Relaxed structures: Pm-3m RuAl(110) on P63/mmc V2AlC(0001)

6 cells of RuAl(110) on 10 of V2AlC(0001), with [1-11] along [1-100]; the film is strained by −1.3% and −3.3% in the plane and +1.8% along its normal. The learned potential PET-MAD placed the film on the substrate, for up to three pairs of terminations. DFT then relaxed up to 6 Å on each side of the interface, with the rest of the substrate held and the rest of the film rigid, and the same atoms of each slab alone.

The interface (56 Al, 20 C, 36 Ru and 40 V atoms), relaxed in r2SCAN+rVV10:
152
Lattice="0 4.9878 0 -14.3986 0 0 0 0 38.4" pbc="T T F"
Al -14.397 1.667 7.229
Al -11.517 1.667 7.229
Al -8.638 1.667 7.229
Al -5.758 1.667 7.229
Al -2.878 1.667 7.229
Al -12.957 4.161 7.229
Al -10.078 4.161 7.229
Al -7.198 4.161 7.229
Al -4.318 4.161 7.229
Al -1.438 4.161 7.229
V -12.958 0.833 9.433
V -10.078 0.833 9.433
V -7.199 0.833 9.433
V -4.319 0.833 9.433
V -1.439 0.833 9.433
V -11.518 3.327 9.433
V -8.639 3.327 9.433
V -5.759 3.327 9.433
V -2.879 3.327 9.433
V 0.001 3.327 9.433
C -11.519 0.004 10.557
C -8.639 0.004 10.557
C -5.759 0.004 10.557
C -2.88 0.004 10.557
C 0 0.004 10.557
C -12.959 2.497 10.557
C -10.079 2.497 10.557
C -7.199 2.497 10.557
C -4.319 2.497 10.557
C -1.44 2.497 10.557
V -11.519 1.665 11.689
V -8.639 1.665 11.689
V -5.759 1.665 11.689
V -2.879 1.665 11.689
V 0 1.665 11.689
V -12.958 4.159 11.689
V -10.079 4.159 11.689
V -7.199 4.159 11.689
V -4.319 4.159 11.689
V -1.44 4.159 11.689
Al -12.959 0.831 13.837
Al -10.079 0.831 13.837
Al -7.199 0.831 13.837
Al -4.32 0.831 13.837
Al -1.44 0.831 13.837
Al -11.519 3.325 13.837
Al -8.639 3.325 13.837
Al -5.76 3.325 13.837
Al -2.88 3.325 13.837
Al 0 3.325 13.837
V -8.629 1.645 15.995
V -5.774 1.645 15.966
V -11.525 1.675 16
V -2.877 1.673 15.977
V -0.004 1.679 16.009
V -10.087 4.145 16.004
V -7.199 4.107 15.989
V -4.321 4.146 15.964
V -12.973 4.164 16.009
V -1.441 4.178 15.995
C -11.515 0.008 17.12
C -2.91 0.019 17.095
C -0.019 0.036 17.134
C -12.965 2.488 17.139
C -10.073 2.488 17.112
C -4.306 2.473 17.076
C -1.454 2.527 17.104
C -5.767 4.935 17.078
C -8.632 4.97 17.093
C -7.212 2.459 17.176
V -7.196 0.742 18.241
V -12.933 0.799 18.237
V -4.383 0.817 18.214
V -10.058 0.857 18.237
V -1.516 0.877 18.236
V -2.883 3.341 18.23
V -11.55 3.322 18.268
V -8.679 3.342 18.258
V -5.715 3.267 18.253
V -14.385 3.391 18.256
Ru -3.553 2.148 20.295
Ru -13.145 3.815 20.339
Ru -1.103 0.376 20.42
Ru -8.411 0.576 20.351
Ru -10.8 2.124 20.369
Ru -6.087 3.98 20.409
Al -5.964 1.468 20.551
Al -1.19 2.889 20.609
Al -10.754 4.622 20.57
Al -3.592 4.643 20.587
Al -13.185 1.335 20.74
Al -8.414 3.043 20.771
Ru -4.796 0.511 22.633
Al -2.4 1.317 22.621
Al -4.78 3.008 22.61
Ru -2.389 3.816 22.635
Ru -11.963 0.481 22.682
Al -9.581 1.351 22.666
Ru -7.167 2.179 22.664
Ru -0.002 2.151 22.677
Al -11.994 2.975 22.657
Ru -9.618 3.845 22.706
Al -14.363 4.635 22.694
Al -7.216 4.685 22.695
Ru -8.392 0.51 24.808
Ru -1.196 0.502 24.796
Al -13.188 1.321 24.816
Al -5.985 1.332 24.813
Ru -10.789 2.167 24.805
Ru -3.593 2.16 24.777
Al -8.384 3.001 24.816
Al -1.202 2.996 24.816
Ru -13.189 3.816 24.806
Ru -5.984 3.825 24.796
Al -10.796 4.661 24.843
Al -3.591 4.655 24.795
Al -9.591 1.333 26.941
Al -2.392 1.333 26.941
Al -11.991 2.996 26.941
Al -4.791 2.996 26.941
Al -14.39 4.658 26.941
Al -7.191 4.658 26.941
Ru -11.989 0.502 26.956
Ru -4.79 0.502 26.956
Ru -14.389 2.164 26.956
Ru -7.19 2.164 26.956
Ru -9.59 3.827 26.956
Ru -2.39 3.827 26.956
Ru -8.392 0.499 29.063
Ru -1.192 0.499 29.063
Al -13.191 1.331 29.09
Al -5.992 1.331 29.09
Ru -10.791 2.162 29.063
Ru -3.592 2.162 29.063
Al -8.392 2.994 29.09
Al -1.192 2.994 29.09
Ru -13.191 3.824 29.063
Ru -5.992 3.824 29.063
Al -10.791 4.657 29.09
Al -3.592 4.657 29.09
Ru -11.991 0.498 31.208
Ru -4.792 0.498 31.208
Al -9.591 1.33 31.172
Al -2.392 1.33 31.172
Ru -14.391 2.16 31.208
Ru -7.191 2.16 31.208
Al -11.991 2.993 31.172
Al -4.792 2.993 31.172
Ru -9.591 3.823 31.208
Ru -2.392 3.823 31.208
Al -14.391 4.655 31.172
Al -7.191 4.655 31.172

The strained slab of Pm-3m RuAl(110) alone (36 Al and 36 Ru atoms), relaxed in r2SCAN+rVV10:
72
Lattice="0 4.9878 0 -14.3986 0 0 0 0 24" pbc="T T F"
Ru -8.408 0.494 6.668
Ru -1.207 0.493 6.668
Al -13.205 1.324 6.678
Al -6.008 1.324 6.678
Ru -10.806 2.155 6.668
Ru -3.608 2.156 6.668
Al -8.406 2.988 6.678
Al -1.209 2.986 6.678
Ru -13.207 3.818 6.668
Ru -6.006 3.818 6.668
Al -10.808 4.648 6.679
Al -3.606 4.65 6.678
Ru -12.007 0.492 8.803
Ru -4.808 0.493 8.803
Al -9.607 1.324 8.796
Al -2.408 1.324 8.794
Ru -7.208 2.155 8.803
Ru -0.008 2.155 8.803
Al -12.007 2.986 8.794
Al -4.808 2.986 8.795
Ru -9.607 3.818 8.803
Ru -2.408 3.818 8.803
Al -7.208 4.649 8.794
Al -0.008 4.649 8.795
Ru -8.407 0.493 10.921
Ru -1.208 0.493 10.921
Al -13.207 1.324 10.93
Al -6.007 1.324 10.93
Ru -10.807 2.156 10.921
Ru -3.607 2.155 10.921
Al -8.407 2.987 10.93
Al -1.207 2.987 10.93
Ru -13.206 3.818 10.921
Ru -6.007 3.818 10.921
Al -10.806 4.65 10.93
Al -3.607 4.649 10.93
Ru -12.006 0.494 13.074
Ru -4.806 0.494 13.074
Al -9.607 1.325 13.059
Al -2.408 1.325 13.059
Ru -7.206 2.156 13.074
Ru -0.007 2.156 13.074
Al -12.007 2.988 13.059
Al -4.808 2.988 13.059
Ru -9.606 3.819 13.074
Ru -2.407 3.819 13.074
Al -7.207 4.65 13.059
Al -0.008 4.65 13.059
Ru -8.408 0.491 15.181
Ru -1.208 0.491 15.181
Al -13.207 1.323 15.207
Al -6.008 1.323 15.207
Ru -10.807 2.154 15.181
Ru -3.608 2.154 15.181
Al -8.408 2.986 15.207
Al -1.208 2.986 15.207
Ru -13.207 3.816 15.181
Ru -6.008 3.816 15.181
Al -10.808 4.649 15.207
Al -3.608 4.649 15.207
Ru -12.007 0.49 17.326
Ru -4.808 0.49 17.326
Al -9.607 1.322 17.29
Al -2.408 1.322 17.29
Ru -7.208 2.152 17.326
Ru -0.008 2.152 17.326
Al -12.007 2.985 17.29
Al -4.808 2.985 17.29
Ru -9.607 3.815 17.326
Ru -2.408 3.815 17.326
Al -7.208 4.647 17.29
Al -0.008 4.647 17.29
